Relaxed structures: Fm-3m Al(100) on I-42d CdSnP2(110)

12 cells of Al(100) on 2 of CdSnP2(110), with [011] along [1-10]; the film is strained by +2.8% and −0.9% in the plane and −0.9% along its normal. The learned potential PET-MAD placed the film on the substrate, for up to three pairs of terminations. DFT then relaxed up to 6 Å on each side of the interface, with the rest of the substrate held and the rest of the film rigid, and the same atoms of each slab alone.

The interface (Al72Cd22P44Sn22), relaxed in r2SCAN+rVV10:
160
Lattice="4.8981 6.7749 0 -9.371 6.7749 0 0 0 48" pbc="T T F"
P -4.746 6.079 7.257
P 2.388 6.079 7.257
P -0.136 2.598 7.53
P -2.372 9.373 7.53
Cd -4.974 3.69 8.031
Cd 2.161 3.69 8.031
Sn -2.649 6.942 8.055
Sn 4.486 6.942 8.055
Cd -5.749 6.757 9.568
Cd 1.385 6.757 9.568
Sn -1.154 3.425 9.684
P -8.188 5.945 9.679
P -1.054 5.945 9.679
Sn -3.391 10.2 9.684
P -3.514 2.551 9.766
P -5.75 9.326 9.766
Cd -0.013 0.014 11.827
P 0.04 2.584 11.761
Sn 2.427 3.386 11.815
P -4.672 5.911 11.793
P 2.462 5.911 11.793
Cd -2.25 6.789 11.827
P -2.197 9.359 11.761
Sn 0.19 10.161 11.815
Cd -1.118 3.388 13.885
P -8.18 5.955 13.918
P -1.046 5.955 13.918
Sn -5.804 6.775 13.885
Sn 1.331 6.775 13.885
P -5.77 9.289 13.852
P 1.365 9.289 13.852
Cd -3.355 10.162 13.885
P -4.613 5.955 15.942
P 2.521 5.955 15.942
Sn 0 0 15.975
P 0.034 2.514 16.008
Cd -4.686 3.388 15.975
Cd 2.449 3.387 15.975
Sn -2.237 6.775 15.975
P -2.203 9.289 16.008
P -1.084 5.902 18.032
P -3.321 12.676 18.032
P -3.495 2.567 18.098
Sn -1.118 3.388 18.065
Cd -5.804 6.775 18.065
Cd 1.331 6.775 18.065
P -5.731 9.342 18.098
Sn -3.355 10.162 18.065
P 0.072 2.567 20.122
P -2.164 9.342 20.122
Cd 0 0 20.155
Sn -4.686 3.388 20.155
Sn 2.449 3.387 20.155
P -4.652 5.902 20.188
P 2.483 5.901 20.188
Cd -2.237 6.775 20.155
Cd -1.118 3.388 22.245
Sn -5.804 6.775 22.245
Sn 1.331 6.775 22.245
P -5.77 9.289 22.212
P 1.365 9.289 22.212
Cd -3.355 10.162 22.245
P -8.18 5.955 22.278
P -1.046 5.955 22.278
Sn -0.007 0.011 24.328
Cd -4.701 3.414 24.294
Cd 2.425 3.397 24.286
P 2.521 5.943 24.313
P -4.626 5.963 24.322
Sn -2.244 6.784 24.333
P 0.034 2.525 24.359
P -2.194 9.3 24.377
P -3.458 2.529 26.344
Sn -1.108 3.381 26.436
P -1.058 5.907 26.378
Cd 1.35 6.774 26.445
P -5.729 9.307 26.352
Sn -3.381 10.146 26.437
P -3.336 12.664 26.385
Cd -5.815 6.759 26.472
P 0.212 2.493 28.438
Cd -2.236 6.631 28.494
Sn 0.332 10.004 28.477
Sn -6.733 10.168 28.477
Cd -4.487 13.419 28.502
P -4.678 5.768 28.551
P -2.25 9.382 28.607
P 2.192 5.985 28.772
Al -0.51 2.848 30.712
Al -2.668 4.493 30.835
Al 1.174 5.119 30.828
Al -5.21 6.236 30.79
Al 2.905 7.271 30.775
Al -7.47 7.808 30.836
Al -3.413 8.374 30.768
Al -1.915 10.665 30.782
Al -1.05 6.708 30.933
Al 0.69 8.918 30.911
Al -5.638 9.925 30.906
Al -4.088 12.287 30.921
Al -0.062 0.815 32.744
Al 1.571 3.054 32.686
Al -4.746 4.192 32.685
Al 3.232 5.282 32.732
Al -3.125 6.452 32.747
Al -1.451 8.706 32.748
Al -2.355 2.502 32.85
Al -0.754 4.736 32.838
Al -7.072 5.867 32.825
Al 0.938 6.986 32.827
Al -3.757 10.327 32.837
Al -5.445 8.106 32.859
Al -0.375 2.755 34.795
Al -2.748 4.46 34.78
Al 1.248 5.014 34.765
Al -5.073 6.141 34.795
Al -1.11 6.722 34.787
Al 2.89 7.261 34.783
Al -7.434 7.855 34.782
Al -3.42 8.404 34.797
Al 0.521 8.991 34.774
Al -5.804 10.101 34.775
Al -1.804 10.657 34.771
Al -4.16 12.365 34.786
Al -0.039 0.787 36.796
Al -2.382 2.481 36.796
Al 1.594 3.046 36.796
Al -4.724 4.175 36.796
Al -0.749 4.739 36.796
Al 3.227 5.304 36.796
Al -7.067 5.869 36.796
Al -3.092 6.433 36.796
Al 0.884 6.998 36.796
Al -5.435 8.127 36.796
Al -1.459 8.691 36.796
Al -3.802 10.385 36.796
Al -0.394 2.762 38.793
Al -2.737 4.456 38.793
Al 1.239 5.02 38.793
Al -5.08 6.149 38.793
Al -1.104 6.714 38.793
Al 2.871 7.279 38.793
Al -7.422 7.843 38.793
Al -3.447 8.408 38.793
Al 0.529 8.972 38.793
Al -5.79 10.101 38.793
Al -1.814 10.666 38.793
Al -4.157 12.36 38.793
Al -0.037 0.785 40.809
Al -2.38 2.478 40.809
Al 1.596 3.043 40.809
Al -4.723 4.172 40.809
Al -0.747 4.737 40.809
Al 3.228 5.301 40.809
Al -7.065 5.866 40.809
Al -3.09 6.43 40.809
Al 0.886 6.995 40.809
Al -5.433 8.124 40.809
Al -1.457 8.689 40.809
Al -3.8 10.383 40.809

The strained slab of Fm-3m Al(100) alone (Al72), relaxed in r2SCAN+rVV10:
72
Lattice="4.8981 6.7749 0 -9.371 6.7749 0 0 0 23.04" pbc="T T F"
Al -0.374 2.753 6.474
Al -2.717 4.447 6.474
Al 1.258 5.012 6.474
Al -5.06 6.141 6.474
Al -1.084 6.706 6.474
Al 2.891 7.27 6.474
Al -7.403 7.835 6.474
Al -3.427 8.399 6.474
Al 0.548 8.964 6.474
Al -5.77 10.093 6.474
Al -1.795 10.658 6.474
Al -4.137 12.351 6.474
Al -0.02 0.777 8.486
Al -2.363 2.471 8.486
Al 1.613 3.036 8.486
Al -4.705 4.165 8.486
Al -0.73 4.73 8.486
Al 3.246 5.294 8.486
Al -7.048 5.859 8.486
Al -3.073 6.423 8.486
Al 0.903 6.988 8.486
Al -5.415 8.117 8.486
Al -1.44 8.682 8.486
Al -3.783 10.375 8.486
Al -0.375 2.754 10.504
Al -2.718 4.448 10.504
Al 1.258 5.012 10.504
Al -5.061 6.141 10.504
Al -1.085 6.706 10.504
Al 2.89 7.271 10.504
Al -7.404 7.835 10.504
Al -3.428 8.4 10.504
Al 0.547 8.964 10.504
Al -5.771 10.094 10.504
Al -1.795 10.658 10.504
Al -4.138 12.352 10.504
Al -0.021 0.778 12.523
Al -2.363 2.472 12.523
Al 1.612 3.036 12.523
Al -4.706 4.166 12.523
Al -0.731 4.73 12.523
Al 3.245 5.295 12.523
Al -7.049 5.859 12.523
Al -3.074 6.424 12.523
Al 0.902 6.989 12.523
Al -5.416 8.118 12.523
Al -1.441 8.682 12.523
Al -3.784 10.376 12.523
Al -0.376 2.753 14.52
Al -2.719 4.446 14.52
Al 1.257 5.011 14.52
Al -5.061 6.14 14.52
Al -1.086 6.705 14.52
Al 2.89 7.269 14.52
Al -7.404 7.834 14.52
Al -3.429 8.399 14.52
Al 0.547 8.963 14.52
Al -5.771 10.092 14.52
Al -1.796 10.657 14.52
Al -4.139 12.351 14.52
Al -0.019 0.775 16.536
Al -2.362 2.469 16.536
Al 1.614 3.034 16.536
Al -4.704 4.163 16.536
Al -0.729 4.727 16.536
Al 3.246 5.292 16.536
Al -7.047 5.857 16.536
Al -3.072 6.421 16.536
Al 0.904 6.986 16.536
Al -5.415 8.115 16.536
Al -1.439 8.68 16.536
Al -3.782 10.373 16.536
